Relaxed point defects in Dy4Se7 (Pc)

Each is one defect in a periodic cell, named by the atoms that it adds and removes. Nearby atoms may have rearranged, and its site needn't be the most stable one. Unless it was free, the lattice is the bulk crystal's, which may come from another functional.

One Se vacancy (Dy32Se55), relaxed in r2SCAN:
87
Lattice="-0.0018 8.0387 -8.0785 -0.0036 0 -16.1569 -16.2886 16.0773 -16.1606" pbc="T T T"
Se -16.273 22.38 -38.381
Se -13.225 20.113 -34.336
Se -16.286 22.117 -34.345
Dy -13.896 18.14 -32.334
Se -10.981 18.103 -32.331
Se -13.18 16.125 -30.315
Dy -10.23 16.075 -30.303
Se -13.18 20.074 -30.29
Se -16.272 21.859 -30.305
Dy -14.055 14.094 -28.281
Se -11.06 14.084 -28.283
Dy -13.896 18.06 -28.27
Se -10.981 18.097 -28.274
Se -16.285 23.95 -28.272
Dy -10.255 12.075 -26.276
Se -5.242 12.072 -26.255
Se -8.149 14.081 -26.263
Se -13.223 16.086 -26.269
Dy -10.255 16.087 -26.251
Se -13.221 20.106 -26.255
Dy -6.069 10.062 -24.257
Dy -14.091 18.134 -24.252
Se -16.284 20.288 -24.255
Se -3.119 10.074 -24.205
Dy -14.055 14.068 -24.247
Se -11.06 14.077 -24.243
Se -11.083 18.101 -24.24
Dy -2.4 8.038 -22.262
Se -5.314 8.043 -22.225
Se -8.147 10.061 -22.223
Dy -10.228 12.086 -22.224
Se -5.314 12.08 -22.219
Se -8.151 14.115 -22.224
Se -13.262 16.07 -22.233
Dy -10.282 16.1 -22.225
Se -13.262 20.129 -22.215
Dy -6.043 6.029 -20.201
Se -3.076 6.033 -20.206
Se -3.118 10.048 -20.239
Dy -6.068 10.061 -20.188
Dy -14.037 13.998 -20.197
Se -11.052 14.075 -20.203
Dy -14.088 18.067 -20.196
Se -11.081 18.099 -20.208
Se -0.012 4.042 -20.019
Dy -2.256 8.044 -18.266
Se -5.24 8.051 -18.189
Dy -10.252 12.073 -18.171
Se -5.233 12.07 -18.187
Se -8.144 14.08 -18.184
Se -13.219 16.093 -18.193
Dy -10.251 16.088 -18.198
Dy -2.257 4.04 -18.099
Se -8.141 10.062 -18.149
Se -0.024 2.02 -17.912
Se -0.012 8.042 -16.345
Dy -6.042 6.055 -16.166
Se -3.075 6.051 -16.16
Dy -6.012 10.062 -16.154
Se -3.033 10.07 -16.183
Se -11.051 14.086 -16.166
Dy -14.037 14.163 -16.174
Se -0.005 0.402 -16.005
Se -0.002 3.881 -15.769
Dy -2.204 8.044 -14.177
Dy -2.398 4.045 -14.103
Se -5.209 8.055 -14.145
Se -8.145 10.061 -14.145
Dy -10.28 12.061 -14.145
Se -5.21 12.067 -14.143
Se -8.149 14.046 -14.144
Se -0.001 0.164 -12.517
Se -0.004 3.643 -12.28
Se -3.072 6.037 -12.12
Dy -6.04 6.054 -12.121
Dy -6.012 10.06 -12.135
Se -3.032 10.052 -12.103
Se -0.022 2.025 -10.371
Dy -2.237 4.035 -10.118
Se -0.009 6.044 -10.105
Dy -2.239 8.049 -10.089
Se -5.232 8.052 -10.1
Se -8.14 10.061 -10.141
Dy -6.039 6.03 -8.089
Se -3.071 6.047 -8.088
Se -0.001 2.022 -6.061
Dy -2.202 4.04 -6.031
